Relaxed structures from a DFT study of these cases:
- a 2-atom Ag cluster on Ir(111)
- a single Ag adatom on Ir(111)
- a 3-atom Ag cluster on Ir(111)
- a 4-atom Ag cluster on Ir(111)
- a 5-atom Ag cluster on Ir(111)
- a 6-atom Ag cluster on Ir(111)

They can include metastable forms and reference structures, such as a clean host or a free molecule. Learned potentials proposed many of the starting structures, and made any amorphous part.

A slab (Ag5Ir64), relaxed in PBEsol with the first 32 atoms held:
69
Lattice="10.834 0 0 5.417 9.3825 0 0 0 25.0764" pbc="T T F"
Ir 1.355 0.782 1.998
Ir 4.063 0.782 1.998
Ir 6.772 0.782 1.998
Ir 9.48 0.782 1.998
Ir 2.708 3.127 1.998
Ir 5.417 3.127 1.998
Ir 8.125 3.127 1.998
Ir 10.834 3.127 1.998
Ir 4.063 5.473 1.998
Ir 6.772 5.473 1.998
Ir 9.48 5.473 1.998
Ir 12.188 5.473 1.998
Ir 5.417 7.819 1.998
Ir 8.125 7.819 1.998
Ir 10.834 7.819 1.998
Ir 13.542 7.819 1.998
Ir 2.708 1.564 4.21
Ir 5.417 1.564 4.21
Ir 8.125 1.564 4.21
Ir 10.834 1.564 4.21
Ir 4.063 3.909 4.21
Ir 6.772 3.909 4.21
Ir 9.48 3.909 4.21
Ir 12.189 3.909 4.21
Ir 5.417 6.255 4.21
Ir 8.125 6.255 4.21
Ir 10.834 6.255 4.21
Ir 13.542 6.255 4.21
Ir 6.772 8.601 4.21
Ir 9.48 8.601 4.21
Ir 12.188 8.601 4.21
Ir 14.897 8.601 4.21
Ir 0.003 0.001 6.381
Ir 2.711 -0.001 6.39
Ir 5.416 -0.001 6.39
Ir 8.123 0 6.381
Ir 1.356 2.348 6.389
Ir 6.771 2.349 6.389
Ir 9.48 2.347 6.379
Ir 4.063 2.358 6.412
Ir 2.715 4.694 6.412
Ir 5.412 4.694 6.412
Ir 8.123 4.693 6.394
Ir 10.838 4.693 6.394
Ir 4.064 7.032 6.405
Ir 6.768 7.029 6.404
Ir 9.48 7.035 6.396
Ir 12.193 7.029 6.404
Ir 9.479 0.78 8.546
Ir 1.351 0.774 8.558
Ir 4.062 0.763 8.564
Ir 6.773 0.774 8.558
Ir 2.703 3.082 8.576
Ir 5.421 3.082 8.576
Ir 8.151 3.106 8.556
Ir 10.807 3.106 8.556
Ir 4.062 5.49 8.564
Ir 6.812 5.495 8.572
Ir 9.479 5.476 8.568
Ir 12.147 5.495 8.572
Ir 8.133 7.83 8.566
Ir 10.825 7.83 8.566
Ir 5.426 7.858 8.57
Ir 13.532 7.858 8.57
Ag 6.851 3.878 10.808
Ag 12.107 3.877 10.808
Ag 5.463 6.318 10.843
Ag 13.496 6.317 10.843
Ag 4.062 3.864 10.878

A slab (Ag5Ir64), relaxed in RPBE with the first 32 atoms held:
69
Lattice="10.9924 0 0 5.4962 9.5197 0 0 0 25.4431" pbc="T T F"
Ir 1.375 0.794 2.027
Ir 4.122 0.794 2.027
Ir 6.871 0.794 2.027
Ir 9.619 0.794 2.027
Ir 2.748 3.173 2.027
Ir 5.496 3.173 2.027
Ir 8.244 3.173 2.027
Ir 10.992 3.173 2.027
Ir 4.122 5.553 2.027
Ir 6.871 5.553 2.027
Ir 9.619 5.553 2.027
Ir 12.367 5.553 2.027
Ir 5.496 7.933 2.027
Ir 8.244 7.933 2.027
Ir 10.992 7.933 2.027
Ir 13.74 7.933 2.027
Ir 2.748 1.586 4.272
Ir 5.496 1.586 4.272
Ir 8.244 1.586 4.272
Ir 10.992 1.586 4.272
Ir 4.122 3.966 4.272
Ir 6.871 3.966 4.272
Ir 9.619 3.966 4.272
Ir 12.367 3.966 4.272
Ir 5.496 6.347 4.272
Ir 8.244 6.347 4.272
Ir 10.992 6.347 4.272
Ir 13.74 6.347 4.272
Ir 6.871 8.727 4.272
Ir 9.619 8.727 4.272
Ir 12.367 8.727 4.272
Ir 15.115 8.727 4.272
Ir 2.746 0.003 6.48
Ir 5.503 0.002 6.49
Ir 1.374 2.376 6.484
Ir 4.125 2.379 6.479
Ir 6.872 2.373 6.49
Ir 9.616 2.379 6.478
Ir 2.751 4.762 6.484
Ir 5.493 4.76 6.48
Ir 8.241 4.758 6.48
Ir 10.997 4.757 6.479
Ir 6.868 7.141 6.477
Ir 9.618 7.144 6.48
Ir 12.366 7.143 6.477
Ir 15.115 7.146 6.494
Ir 13.745 9.518 6.496
Ir 16.483 9.516 6.494
Ir 1.399 0.801 8.7
Ir 4.113 0.798 8.685
Ir 6.84 0.811 8.707
Ir 9.633 0.814 8.667
Ir 2.749 3.173 8.683
Ir 5.488 3.179 8.685
Ir 8.242 3.201 8.694
Ir 10.998 3.19 8.685
Ir 4.128 5.527 8.7
Ir 6.878 5.549 8.679
Ir 12.355 5.54 8.685
Ir 9.618 5.553 8.679
Ir 5.523 7.918 8.705
Ir 8.252 7.929 8.679
Ir 10.967 7.921 8.694
Ir 13.73 7.911 8.667
Ag 10.947 0.122 11.068
Ag 8.354 1.62 11.052
Ag 14.985 7.117 11.067
Ag 12.393 8.614 11.052
Ag 14.41 9.132 13.01

A slab (Ag5Ir64), relaxed in PBEsol with the first 32 atoms held:
69
Lattice="10.834 0 0 5.417 9.3825 0 0 0 25.0764" pbc="T T F"
Ir 1.355 0.782 1.998
Ir 4.063 0.782 1.998
Ir 6.772 0.782 1.998
Ir 9.48 0.782 1.998
Ir 2.708 3.127 1.998
Ir 5.417 3.127 1.998
Ir 8.125 3.127 1.998
Ir 10.834 3.127 1.998
Ir 4.063 5.473 1.998
Ir 6.772 5.473 1.998
Ir 9.48 5.473 1.998
Ir 12.188 5.473 1.998
Ir 5.417 7.819 1.998
Ir 8.125 7.819 1.998
Ir 10.834 7.819 1.998
Ir 13.542 7.819 1.998
Ir 2.708 1.564 4.21
Ir 5.417 1.564 4.21
Ir 8.125 1.564 4.21
Ir 10.834 1.564 4.21
Ir 4.063 3.909 4.21
Ir 6.772 3.909 4.21
Ir 9.48 3.909 4.21
Ir 12.189 3.909 4.21
Ir 5.417 6.255 4.21
Ir 8.125 6.255 4.21
Ir 10.834 6.255 4.21
Ir 13.542 6.255 4.21
Ir 6.772 8.601 4.21
Ir 9.48 8.601 4.21
Ir 12.188 8.601 4.21
Ir 14.897 8.601 4.21
Ir 2.707 0.003 6.394
Ir 5.422 0.002 6.402
Ir 8.127 -0.001 6.402
Ir 1.354 2.342 6.397
Ir 4.064 2.345 6.392
Ir 6.772 2.341 6.402
Ir 9.477 2.347 6.388
Ir 2.712 4.693 6.397
Ir 5.414 4.691 6.394
Ir 8.123 4.69 6.392
Ir 10.839 4.689 6.392
Ir 4.065 7.041 6.403
Ir 6.771 7.037 6.389
Ir 9.48 7.04 6.392
Ir 12.186 7.038 6.388
Ir 5.415 9.379 6.403
Ir 9.492 0.8 8.532
Ir 13.533 7.799 8.532
Ir 1.378 0.789 8.582
Ir 4.054 0.786 8.564
Ir 6.741 0.799 8.584
Ir 2.709 3.127 8.561
Ir 5.409 3.133 8.564
Ir 10.839 3.141 8.567
Ir 8.123 3.154 8.577
Ir 4.069 5.449 8.581
Ir 6.779 5.468 8.558
Ir 9.48 5.473 8.556
Ir 12.179 5.462 8.567
Ir 5.446 7.802 8.581
Ir 8.133 7.814 8.558
Ir 10.81 7.807 8.577
Ag 10.755 0.111 10.844
Ag 8.244 1.562 10.829
Ag 14.76 7.049 10.843
Ag 12.249 8.499 10.829
Ag 14.203 9.001 12.69

A slab (Ag6Ir64), relaxed in r2SCAN+rVV10 with the first 32 atoms held:
70
Lattice="10.8442 0 0 5.4221 9.3913 0 0 0 25.1" pbc="T T F"
Ir 1.356 0.783 2
Ir 4.067 0.783 2
Ir 6.778 0.783 2
Ir 9.489 0.783 2
Ir 2.711 3.13 2
Ir 5.422 3.13 2
Ir 8.133 3.13 2
Ir 10.844 3.13 2
Ir 4.067 5.478 2
Ir 6.778 5.478 2
Ir 9.489 5.478 2
Ir 12.2 5.478 2
Ir 5.422 7.826 2
Ir 8.133 7.826 2
Ir 10.844 7.826 2
Ir 13.555 7.826 2
Ir 2.711 1.565 4.214
Ir 5.422 1.565 4.214
Ir 8.133 1.565 4.214
Ir 10.844 1.565 4.214
Ir 4.067 3.913 4.214
Ir 6.778 3.913 4.214
Ir 9.489 3.913 4.214
Ir 12.2 3.913 4.214
Ir 5.422 6.261 4.214
Ir 8.133 6.261 4.214
Ir 10.844 6.261 4.214
Ir 13.555 6.261 4.214
Ir 6.778 8.609 4.214
Ir 9.489 8.609 4.214
Ir 12.2 8.609 4.214
Ir 14.911 8.609 4.214
Ir 2.709 -0.001 6.398
Ir 5.421 0 6.398
Ir 1.355 2.347 6.392
Ir 6.775 2.346 6.393
Ir 9.487 2.347 6.38
Ir 4.065 2.359 6.417
Ir 2.713 4.697 6.412
Ir 5.416 4.697 6.412
Ir 8.131 4.695 6.392
Ir 10.843 4.695 6.392
Ir 4.065 7.038 6.412
Ir 6.765 7.036 6.417
Ir 9.487 7.042 6.398
Ir 12.208 7.036 6.417
Ir 5.421 9.39 6.393
Ir 13.553 9.39 6.393
Ir 1.361 0.781 8.576
Ir 4.068 0.767 8.575
Ir 6.775 0.781 8.577
Ir 9.49 0.813 8.559
Ir 2.707 3.09 8.584
Ir 5.428 3.09 8.584
Ir 8.16 3.117 8.559
Ir 10.82 3.117 8.559
Ir 4.067 5.479 8.57
Ir 6.817 5.495 8.584
Ir 9.49 5.484 8.576
Ir 12.163 5.495 8.584
Ir 8.149 7.835 8.574
Ir 10.832 7.835 8.575
Ir 5.456 7.852 8.584
Ir 13.524 7.852 8.584
Ag 6.879 3.858 10.841
Ag 12.103 3.856 10.841
Ag 14.912 8.724 10.841
Ag 4.069 3.838 10.911
Ag 5.49 6.301 10.911
Ag 13.491 6.3 10.911

A slab (Ag6Ir64), relaxed in r2SCAN+rVV10 with the first 32 atoms held:
70
Lattice="10.8442 0 0 5.4221 9.3913 0 0 0 25.1" pbc="T T F"
Ir 1.356 0.783 2
Ir 4.067 0.783 2
Ir 6.778 0.783 2
Ir 9.489 0.783 2
Ir 2.711 3.13 2
Ir 5.422 3.13 2
Ir 8.133 3.13 2
Ir 10.844 3.13 2
Ir 4.067 5.478 2
Ir 6.778 5.478 2
Ir 9.489 5.478 2
Ir 12.2 5.478 2
Ir 5.422 7.826 2
Ir 8.133 7.826 2
Ir 10.844 7.826 2
Ir 13.555 7.826 2
Ir 2.711 1.565 4.214
Ir 5.422 1.565 4.214
Ir 8.133 1.565 4.214
Ir 10.844 1.565 4.214
Ir 4.067 3.913 4.214
Ir 6.778 3.913 4.214
Ir 9.489 3.913 4.214
Ir 12.2 3.913 4.214
Ir 5.422 6.261 4.214
Ir 8.133 6.261 4.214
Ir 10.844 6.261 4.214
Ir 13.555 6.261 4.214
Ir 6.778 8.609 4.214
Ir 9.489 8.609 4.214
Ir 12.2 8.609 4.214
Ir 14.911 8.609 4.214
Ir 10.843 0.002 6.394
Ir 4.068 2.344 6.401
Ir 6.777 2.347 6.397
Ir 9.487 2.345 6.4
Ir 12.199 2.351 6.403
Ir 5.42 4.695 6.383
Ir 8.133 4.69 6.385
Ir 10.849 4.701 6.411
Ir 13.551 4.697 6.398
Ir 6.776 7.046 6.386
Ir 9.491 7.044 6.4
Ir 12.194 7.049 6.418
Ir 14.907 7.042 6.392
Ir 8.138 9.39 6.401
Ir 10.851 9.389 6.427
Ir 13.546 9.386 6.422
Ir 1.35 0.782 8.573
Ir 4.026 0.806 8.585
Ir 6.791 0.795 8.586
Ir 9.531 0.777 8.577
Ir 2.708 3.128 8.58
Ir 10.843 3.121 8.586
Ir 5.415 3.165 8.567
Ir 8.14 3.164 8.57
Ir 12.202 5.434 8.582
Ir 4.098 5.466 8.564
Ir 6.777 5.48 8.555
Ir 9.461 5.459 8.573
Ir 5.429 7.825 8.566
Ir 8.094 7.814 8.573
Ir 10.827 7.813 8.578
Ir 13.591 7.831 8.589
Ag 8.226 1.631 10.847
Ag 13.634 6.192 10.844
Ag 5.387 1.665 10.872
Ag 10.805 6.165 10.876
Ag 9.38 8.608 10.873
Ag 12.221 8.611 10.953

A slab (Ag6Ir64), relaxed in r2SCAN+rVV10 with the first 32 atoms held:
70
Lattice="10.8442 0 0 5.4221 9.3913 0 0 0 25.1" pbc="T T F"
Ir 1.356 0.783 2
Ir 4.067 0.783 2
Ir 6.778 0.783 2
Ir 9.489 0.783 2
Ir 2.711 3.13 2
Ir 5.422 3.13 2
Ir 8.133 3.13 2
Ir 10.844 3.13 2
Ir 4.067 5.478 2
Ir 6.778 5.478 2
Ir 9.489 5.478 2
Ir 12.2 5.478 2
Ir 5.422 7.826 2
Ir 8.133 7.826 2
Ir 10.844 7.826 2
Ir 13.555 7.826 2
Ir 2.711 1.565 4.214
Ir 5.422 1.565 4.214
Ir 8.133 1.565 4.214
Ir 10.844 1.565 4.214
Ir 4.067 3.913 4.214
Ir 6.778 3.913 4.214
Ir 9.489 3.913 4.214
Ir 12.2 3.913 4.214
Ir 5.422 6.261 4.214
Ir 8.133 6.261 4.214
Ir 10.844 6.261 4.214
Ir 13.555 6.261 4.214
Ir 6.778 8.609 4.214
Ir 9.489 8.609 4.214
Ir 12.2 8.609 4.214
Ir 14.911 8.609 4.214
Ir 2.708 0.001 6.404
Ir 5.425 0.001 6.404
Ir 8.14 0 6.416
Ir 10.837 0 6.416
Ir 1.351 2.34 6.408
Ir 4.066 2.344 6.401
Ir 6.782 2.34 6.408
Ir 9.488 2.351 6.394
Ir 2.71 4.693 6.395
Ir 5.423 4.692 6.395
Ir 8.129 4.699 6.391
Ir 10.848 4.699 6.391
Ir 6.78 7.045 6.393
Ir 12.197 7.045 6.393
Ir 14.91 7.047 6.404
Ir 9.488 7.05 6.401
Ir 1.385 0.791 8.596
Ir 4.066 0.784 8.577
Ir 6.747 0.791 8.596
Ir 9.488 0.794 8.57
Ir 2.714 3.13 8.575
Ir 5.418 3.13 8.576
Ir 8.128 3.169 8.572
Ir 10.849 3.17 8.571
Ir 4.066 5.432 8.566
Ir 6.784 5.47 8.572
Ir 9.489 5.483 8.564
Ir 12.193 5.47 8.572
Ir 5.42 7.799 8.555
Ir 8.147 7.819 8.591
Ir 10.83 7.819 8.591
Ir 13.557 7.799 8.555
Ag 8.078 1.707 10.864
Ag 10.898 1.708 10.864
Ag 4.066 6.919 10.851
Ag 6.547 8.505 10.896
Ag 12.428 8.504 10.895
Ag 14.91 9.201 12.248

A slab (Ag6Ir64), relaxed in r2SCAN+rVV10 with the first 32 atoms held:
70
Lattice="10.8442 0 0 5.4221 9.3913 0 0 0 25.1" pbc="T T F"
Ir 1.356 0.783 2
Ir 4.067 0.783 2
Ir 6.778 0.783 2
Ir 9.489 0.783 2
Ir 2.711 3.13 2
Ir 5.422 3.13 2
Ir 8.133 3.13 2
Ir 10.844 3.13 2
Ir 4.067 5.478 2
Ir 6.778 5.478 2
Ir 9.489 5.478 2
Ir 12.2 5.478 2
Ir 5.422 7.826 2
Ir 8.133 7.826 2
Ir 10.844 7.826 2
Ir 13.555 7.826 2
Ir 2.711 1.565 4.214
Ir 5.422 1.565 4.214
Ir 8.133 1.565 4.214
Ir 10.844 1.565 4.214
Ir 4.067 3.913 4.214
Ir 6.778 3.913 4.214
Ir 9.489 3.913 4.214
Ir 12.2 3.913 4.214
Ir 5.422 6.261 4.214
Ir 8.133 6.261 4.214
Ir 10.844 6.261 4.214
Ir 13.555 6.261 4.214
Ir 6.778 8.609 4.214
Ir 9.489 8.609 4.214
Ir 12.2 8.609 4.214
Ir 14.911 8.609 4.214
Ir 5.421 0.003 6.397
Ir 8.133 0.002 6.408
Ir 10.838 0.002 6.418
Ir 4.067 2.346 6.403
Ir 6.78 2.344 6.403
Ir 9.486 2.344 6.408
Ir 12.193 2.349 6.395
Ir 2.716 4.691 6.396
Ir 5.423 4.694 6.403
Ir 8.128 4.691 6.397
Ir 10.84 4.694 6.396
Ir 6.78 7.044 6.399
Ir 9.485 7.044 6.394
Ir 12.198 7.045 6.396
Ir 14.905 7.046 6.395
Ir 8.132 9.387 6.399
Ir 1.376 0.801 8.547
Ir 5.419 7.802 8.547
Ir 4.086 0.789 8.585
Ir 6.746 0.777 8.581
Ir 9.487 0.785 8.58
Ir 2.717 3.144 8.578
Ir 5.418 3.134 8.579
Ir 8.123 3.162 8.581
Ir 10.854 3.163 8.586
Ir 4.059 5.469 8.578
Ir 6.783 5.461 8.586
Ir 9.498 5.477 8.567
Ir 12.201 5.48 8.566
Ir 8.161 7.811 8.586
Ir 10.852 7.821 8.567
Ir 13.533 7.804 8.586
Ag 2.65 0.112 10.879
Ag 8.13 1.569 10.852
Ag 10.975 1.59 10.883
Ag 6.65 7.042 10.879
Ag 14.957 8.487 10.883
Ag 6.073 9.017 12.728

A slab (Ag6Ir64), relaxed in RPBE with the first 32 atoms held:
70
Lattice="10.9924 0 0 5.4962 9.5197 0 0 0 25.4431" pbc="T T F"
Ir 1.375 0.794 2.027
Ir 4.122 0.794 2.027
Ir 6.871 0.794 2.027
Ir 9.619 0.794 2.027
Ir 2.748 3.173 2.027
Ir 5.496 3.173 2.027
Ir 8.244 3.173 2.027
Ir 10.992 3.173 2.027
Ir 4.122 5.553 2.027
Ir 6.871 5.553 2.027
Ir 9.619 5.553 2.027
Ir 12.367 5.553 2.027
Ir 5.496 7.933 2.027
Ir 8.244 7.933 2.027
Ir 10.992 7.933 2.027
Ir 13.74 7.933 2.027
Ir 2.748 1.586 4.272
Ir 5.496 1.586 4.272
Ir 8.244 1.586 4.272
Ir 10.992 1.586 4.272
Ir 4.122 3.966 4.272
Ir 6.871 3.966 4.272
Ir 9.619 3.966 4.272
Ir 12.367 3.966 4.272
Ir 5.496 6.347 4.272
Ir 8.244 6.347 4.272
Ir 10.992 6.347 4.272
Ir 13.74 6.347 4.272
Ir 6.871 8.727 4.272
Ir 9.619 8.727 4.272
Ir 12.367 8.727 4.272
Ir 15.115 8.727 4.272
Ir 2.748 0.001 6.479
Ir 5.498 0.001 6.479
Ir 1.377 2.382 6.477
Ir 4.123 2.396 6.503
Ir 6.868 2.382 6.477
Ir 9.619 2.38 6.466
Ir 2.755 4.764 6.499
Ir 5.491 4.764 6.499
Ir 8.242 4.762 6.477
Ir 10.996 4.762 6.477
Ir 4.123 7.133 6.499
Ir 6.858 7.133 6.503
Ir 9.619 7.139 6.479
Ir 12.38 7.133 6.503
Ir 5.497 9.517 6.477
Ir 13.742 9.517 6.477
Ir 1.38 0.789 8.684
Ir 4.122 0.774 8.685
Ir 6.863 0.789 8.684
Ir 9.618 0.822 8.669
Ir 2.741 3.13 8.702
Ir 5.503 3.13 8.702
Ir 8.269 3.158 8.669
Ir 10.967 3.158 8.669
Ir 4.122 5.553 8.69
Ir 6.91 5.569 8.702
Ir 9.618 5.56 8.684
Ir 12.326 5.569 8.702
Ir 8.26 7.942 8.685
Ir 10.975 7.942 8.685
Ir 5.529 7.96 8.702
Ir 13.707 7.96 8.702
Ag 7.002 3.891 11.031
Ag 12.235 3.89 11.031
Ag 15.114 8.878 11.031
Ag 4.122 3.868 11.098
Ag 5.581 6.396 11.099
Ag 13.655 6.396 11.098

A slab (Ag6Ir64), relaxed in PBEsol with the first 32 atoms held:
70
Lattice="10.834 0 0 5.417 9.3825 0 0 0 25.0764" pbc="T T F"
Ir 1.355 0.782 1.998
Ir 4.063 0.782 1.998
Ir 6.772 0.782 1.998
Ir 9.48 0.782 1.998
Ir 2.708 3.127 1.998
Ir 5.417 3.127 1.998
Ir 8.125 3.127 1.998
Ir 10.834 3.127 1.998
Ir 4.063 5.473 1.998
Ir 6.772 5.473 1.998
Ir 9.48 5.473 1.998
Ir 12.188 5.473 1.998
Ir 5.417 7.819 1.998
Ir 8.125 7.819 1.998
Ir 10.834 7.819 1.998
Ir 13.542 7.819 1.998
Ir 2.708 1.564 4.21
Ir 5.417 1.564 4.21
Ir 8.125 1.564 4.21
Ir 10.834 1.564 4.21
Ir 4.063 3.909 4.21
Ir 6.772 3.909 4.21
Ir 9.48 3.909 4.21
Ir 12.189 3.909 4.21
Ir 5.417 6.255 4.21
Ir 8.125 6.255 4.21
Ir 10.834 6.255 4.21
Ir 13.542 6.255 4.21
Ir 6.772 8.601 4.21
Ir 9.48 8.601 4.21
Ir 12.188 8.601 4.21
Ir 14.897 8.601 4.21
Ir 0.001 -0.001 6.389
Ir 2.709 0.001 6.393
Ir 5.418 0.001 6.393
Ir 8.126 -0.001 6.39
Ir 1.356 2.346 6.389
Ir 6.771 2.346 6.389
Ir 9.48 2.346 6.378
Ir 4.063 2.357 6.411
Ir 2.713 4.694 6.409
Ir 5.414 4.694 6.409
Ir 8.125 4.692 6.389
Ir 10.835 4.692 6.389
Ir 4.064 7.033 6.409
Ir 6.762 7.032 6.411
Ir 9.48 7.037 6.393
Ir 12.199 7.032 6.411
Ir 1.359 0.779 8.566
Ir 4.062 0.764 8.564
Ir 6.766 0.779 8.566
Ir 9.479 0.81 8.553
Ir 2.704 3.085 8.575
Ir 5.421 3.085 8.575
Ir 8.15 3.113 8.553
Ir 10.809 3.113 8.552
Ir 4.062 5.473 8.561
Ir 6.81 5.491 8.575
Ir 9.479 5.478 8.566
Ir 12.149 5.491 8.575
Ir 5.451 7.843 8.575
Ir 8.14 7.827 8.565
Ir 10.818 7.827 8.564
Ir 13.507 7.843 8.575
Ag 6.851 3.863 10.81
Ag 12.108 3.863 10.81
Ag 14.896 8.693 10.81
Ag 4.063 3.844 10.882
Ag 5.473 6.288 10.882
Ag 13.485 6.287 10.881

A slab (Ag6Ir64), relaxed in RPBE with the first 32 atoms held:
70
Lattice="10.9924 0 0 5.4962 9.5197 0 0 0 25.4431" pbc="T T F"
Ir 1.375 0.794 2.027
Ir 4.122 0.794 2.027
Ir 6.871 0.794 2.027
Ir 9.619 0.794 2.027
Ir 2.748 3.173 2.027
Ir 5.496 3.173 2.027
Ir 8.244 3.173 2.027
Ir 10.992 3.173 2.027
Ir 4.122 5.553 2.027
Ir 6.871 5.553 2.027
Ir 9.619 5.553 2.027
Ir 12.367 5.553 2.027
Ir 5.496 7.933 2.027
Ir 8.244 7.933 2.027
Ir 10.992 7.933 2.027
Ir 13.74 7.933 2.027
Ir 2.748 1.586 4.272
Ir 5.496 1.586 4.272
Ir 8.244 1.586 4.272
Ir 10.992 1.586 4.272
Ir 4.122 3.966 4.272
Ir 6.871 3.966 4.272
Ir 9.619 3.966 4.272
Ir 12.367 3.966 4.272
Ir 5.496 6.347 4.272
Ir 8.244 6.347 4.272
Ir 10.992 6.347 4.272
Ir 13.74 6.347 4.272
Ir 6.871 8.727 4.272
Ir 9.619 8.727 4.272
Ir 12.367 8.727 4.272
Ir 15.115 8.727 4.272
Ir 2.743 0.002 6.488
Ir 5.501 0.002 6.488
Ir 8.253 0 6.504
Ir 10.985 0 6.504
Ir 1.37 2.371 6.492
Ir 4.122 2.377 6.481
Ir 6.875 2.371 6.492
Ir 9.619 2.382 6.48
Ir 2.75 4.758 6.478
Ir 5.495 4.758 6.478
Ir 8.24 4.761 6.474
Ir 10.997 4.761 6.474
Ir 6.871 7.142 6.478
Ir 9.618 7.148 6.485
Ir 12.366 7.142 6.478
Ir 15.115 7.146 6.494
Ir 1.404 0.803 8.713
Ir 4.122 0.797 8.685
Ir 6.84 0.803 8.713
Ir 9.618 0.809 8.687
Ir 2.754 3.175 8.685
Ir 5.49 3.175 8.684
Ir 8.238 3.21 8.687
Ir 10.999 3.21 8.687
Ir 4.122 5.513 8.684
Ir 6.878 5.543 8.68
Ir 12.359 5.543 8.68
Ir 9.618 5.554 8.669
Ir 5.498 7.907 8.676
Ir 8.259 7.925 8.701
Ir 10.978 7.925 8.701
Ir 13.739 7.907 8.676
Ag 4.123 7.031 11.048
Ag 8.179 1.742 11.059
Ag 11.058 1.742 11.058
Ag 6.665 8.614 11.085
Ag 12.572 8.614 11.085
Ag 15.115 9.344 12.605

A slab (Ag6Ir64), relaxed in PBEsol with the first 32 atoms held:
70
Lattice="10.834 0 0 5.417 9.3825 0 0 0 25.0764" pbc="T T F"
Ir 1.355 0.782 1.998
Ir 4.063 0.782 1.998
Ir 6.772 0.782 1.998
Ir 9.48 0.782 1.998
Ir 2.708 3.127 1.998
Ir 5.417 3.127 1.998
Ir 8.125 3.127 1.998
Ir 10.834 3.127 1.998
Ir 4.063 5.473 1.998
Ir 6.772 5.473 1.998
Ir 9.48 5.473 1.998
Ir 12.188 5.473 1.998
Ir 5.417 7.819 1.998
Ir 8.125 7.819 1.998
Ir 10.834 7.819 1.998
Ir 13.542 7.819 1.998
Ir 2.708 1.564 4.21
Ir 5.417 1.564 4.21
Ir 8.125 1.564 4.21
Ir 10.834 1.564 4.21
Ir 4.063 3.909 4.21
Ir 6.772 3.909 4.21
Ir 9.48 3.909 4.21
Ir 12.189 3.909 4.21
Ir 5.417 6.255 4.21
Ir 8.125 6.255 4.21
Ir 10.834 6.255 4.21
Ir 13.542 6.255 4.21
Ir 6.772 8.601 4.21
Ir 9.48 8.601 4.21
Ir 12.188 8.601 4.21
Ir 14.897 8.601 4.21
Ir 2.705 0.001 6.401
Ir 5.42 0.001 6.4
Ir 8.132 0.001 6.412
Ir 10.828 0.001 6.412
Ir 1.35 2.338 6.403
Ir 4.063 2.343 6.396
Ir 6.776 2.338 6.404
Ir 9.48 2.349 6.392
Ir 2.708 4.688 6.39
Ir 5.418 4.688 6.39
Ir 8.122 4.694 6.387
Ir 10.838 4.694 6.387
Ir 6.774 7.039 6.389
Ir 9.48 7.045 6.397
Ir 12.186 7.039 6.389
Ir 14.897 7.039 6.398
Ir 5.416 7.79 8.543
Ir 13.544 7.79 8.543
Ir 1.386 0.791 8.589
Ir 4.063 0.785 8.567
Ir 6.74 0.791 8.589
Ir 9.48 0.793 8.561
Ir 2.713 3.128 8.565
Ir 5.413 3.128 8.565
Ir 8.12 3.167 8.565
Ir 10.84 3.167 8.565
Ir 4.063 5.426 8.558
Ir 6.778 5.465 8.562
Ir 9.48 5.48 8.555
Ir 12.182 5.465 8.562
Ir 8.138 7.812 8.584
Ir 10.821 7.812 8.584
Ag 8.082 1.691 10.834
Ag 10.877 1.691 10.834
Ag 4.063 6.929 10.819
Ag 6.524 8.503 10.867
Ag 12.435 8.502 10.866
Ag 14.896 9.19 12.222
